Relaxed structures: Cmcm ZrTe5(010) on Im-3m W(110)

2 cells of ZrTe5(010) on 15 of W(110), with [100] along [1-12]; the film is strained by +0.0% and −3.7% in the plane and +1.2% along its normal. The learned potential PET-MAD placed the film on the substrate, for up to three pairs of terminations. DFT then relaxed up to 6 Å on each side of the interface, with the rest of the substrate held and the rest of the film rigid, and the same atoms of each slab alone.

The interface (40 Te, 90 W and 8 Zr atoms), relaxed in r2SCAN+rVV10:
138
Lattice="0 7.7376 0 -13.6782 0 0 0 0 40.32" pbc="T T F"
W -12.765 1.292 7.163
W -10.03 1.292 7.163
W -7.294 1.292 7.163
W -4.559 1.292 7.163
W -1.823 1.292 7.163
W -10.942 3.872 7.163
W -8.206 3.872 7.163
W -5.47 3.872 7.163
W -2.735 3.872 7.163
W 0.001 3.872 7.163
W -11.854 6.451 7.163
W -9.118 6.451 7.163
W -6.382 6.451 7.163
W -3.647 6.451 7.163
W -0.911 6.451 7.163
W -10.941 0.001 9.314
W -8.206 0.001 9.314
W -5.47 0.001 9.314
W -2.734 0.001 9.314
W 0.001 0.001 9.314
W -11.853 2.58 9.314
W -9.118 2.58 9.314
W -6.382 2.58 9.314
W -3.646 2.58 9.314
W -0.911 2.58 9.314
W -12.765 5.16 9.314
W -10.03 5.16 9.314
W -7.294 5.16 9.314
W -4.558 5.16 9.314
W -1.823 5.16 9.314
W -12.766 1.29 11.542
W -10.031 1.29 11.542
W -7.295 1.29 11.542
W -4.559 1.29 11.542
W -1.824 1.29 11.542
W -10.943 3.869 11.542
W -8.207 3.869 11.542
W -5.471 3.869 11.542
W -2.736 3.869 11.542
W 0 3.869 11.542
W -11.854 6.448 11.542
W -9.119 6.448 11.542
W -6.383 6.448 11.542
W -3.647 6.448 11.542
W -0.912 6.448 11.542
W -10.942 0.001 13.775
W -8.21 0.001 13.771
W -5.468 0.001 13.773
W -2.737 0 13.778
W -0.001 0.002 13.774
W -11.853 2.58 13.771
W -9.119 2.579 13.769
W -6.385 2.579 13.771
W -3.648 2.583 13.778
W -0.912 2.575 13.778
W -12.77 5.157 13.773
W -10.028 5.157 13.771
W -7.295 5.157 13.775
W -4.559 5.156 13.775
W -1.823 5.159 13.778
W -12.755 1.289 16.019
W -10.028 1.29 16.028
W -7.287 1.316 15.999
W -4.552 1.295 16.013
W -1.831 1.27 16.025
W -10.952 3.843 15.999
W -8.211 3.868 16.028
W -5.484 3.869 16.019
W -2.73 3.888 16.025
W -0.008 3.863 16.013
W -9.119 6.448 16.014
W -6.396 6.437 15.992
W -0.911 6.445 16.015
W -11.842 6.459 15.991
W -3.649 6.451 16.015
W -12.75 5.171 18.145
W -5.488 7.726 18.146
W -10.924 0.009 18.234
W -2.713 0.006 18.24
W -8.164 0.051 18.151
W -0.935 2.536 18.219
W -11.829 2.559 18.198
W -9.119 2.579 18.24
W -6.41 2.599 18.197
W -3.626 2.621 18.221
W -10.073 5.109 18.151
W -7.314 5.15 18.235
W -4.641 5.171 18.16
W -1.847 5.152 18.24
W -13.597 7.724 18.16
Te -9.121 6.45 20.293
Te -4.445 1.087 20.363
Te -0.109 4.064 20.359
Te -0.956 0.275 20.591
Te -3.601 4.884 20.591
Te -9.127 2.586 21.761
Zr -2.28 2.581 21.936
Te -11.512 0.595 22.456
Te -6.734 4.574 22.454
Te -6.889 0.514 22.576
Te -11.356 4.666 22.576
Zr -2.287 6.456 22.578
Te -13.468 2.477 23.672
Te -4.77 2.691 23.673
Te -13.324 6.429 23.799
Te -4.929 6.48 23.793
Zr -9.164 0.688 24.211
Zr -9.081 4.485 24.21
Te -2.444 0.832 24.421
Te -2.126 4.338 24.418
Te -10.51 2.587 25.874
Te -7.741 2.586 25.88
Te -10.51 6.456 25.874
Te -7.741 6.455 25.88
Te -3.67 2.582 28.009
Te -0.9 2.586 28.009
Te -3.67 6.451 28.009
Te -0.9 6.455 28.009
Te -9.158 0.657 29.321
Te -9.158 4.526 29.321
Zr -2.288 0.649 29.742
Zr -2.288 4.518 29.742
Te -11.652 2.595 30.029
Te -6.597 2.592 30.008
Te -11.652 6.464 30.029
Te -6.597 6.46 30.008
Te -13.414 0.658 31.266
Te -4.841 0.658 31.256
Te -13.414 4.526 31.266
Te -4.841 4.527 31.256
Zr -9.122 2.593 31.585
Zr -9.122 6.462 31.585
Te -2.321 2.582 32.006
Te -2.321 6.45 32.006
Te -10.504 0.66 33.317
Te -7.734 0.658 33.315
Te -10.504 4.529 33.317
Te -7.734 4.527 33.315

The strained slab of Cmcm ZrTe5(010) alone (40 Te and 8 Zr atoms), relaxed in r2SCAN+rVV10:
48
Lattice="0 7.7376 0 -13.6782 0 0 0 0 25.92" pbc="T T F"
Te -3.642 0.649 6.581
Te -0.893 0.649 6.614
Te -3.643 4.519 6.581
Te -0.893 4.518 6.614
Te -9.154 2.586 7.89
Te -9.153 6.455 7.889
Zr -2.289 2.584 8.331
Zr -2.288 6.452 8.331
Te -11.678 0.651 8.643
Te -6.604 0.65 8.601
Te -11.677 4.523 8.643
Te -6.605 4.521 8.6
Te -4.848 2.588 9.839
Te -4.847 6.453 9.841
Te -13.431 2.587 9.883
Te -13.432 6.453 9.886
Zr -9.127 0.652 10.162
Zr -9.128 4.521 10.162
Te -2.313 0.649 10.595
Te -2.312 4.517 10.595
Te -10.507 2.587 11.892
Te -7.737 2.585 11.899
Te -10.507 6.455 11.892
Te -7.737 6.454 11.899
Te -3.666 2.581 14.028
Te -0.897 2.585 14.028
Te -3.666 6.45 14.028
Te -0.897 6.454 14.028
Te -9.154 0.656 15.34
Te -9.154 4.525 15.34
Zr -2.284 0.649 15.76
Zr -2.284 4.517 15.76
Te -11.649 2.595 16.048
Te -6.594 2.591 16.026
Te -11.649 6.463 16.048
Te -6.594 6.46 16.026
Te -13.411 0.657 17.285
Te -4.838 0.658 17.274
Te -13.411 4.526 17.285
Te -4.838 4.526 17.274
Zr -9.118 2.592 17.604
Zr -9.118 6.461 17.604
Te -2.317 2.581 18.024
Te -2.317 6.45 18.024
Te -10.5 0.659 19.335
Te -7.731 0.658 19.334
Te -10.5 4.528 19.335
Te -7.731 4.526 19.334
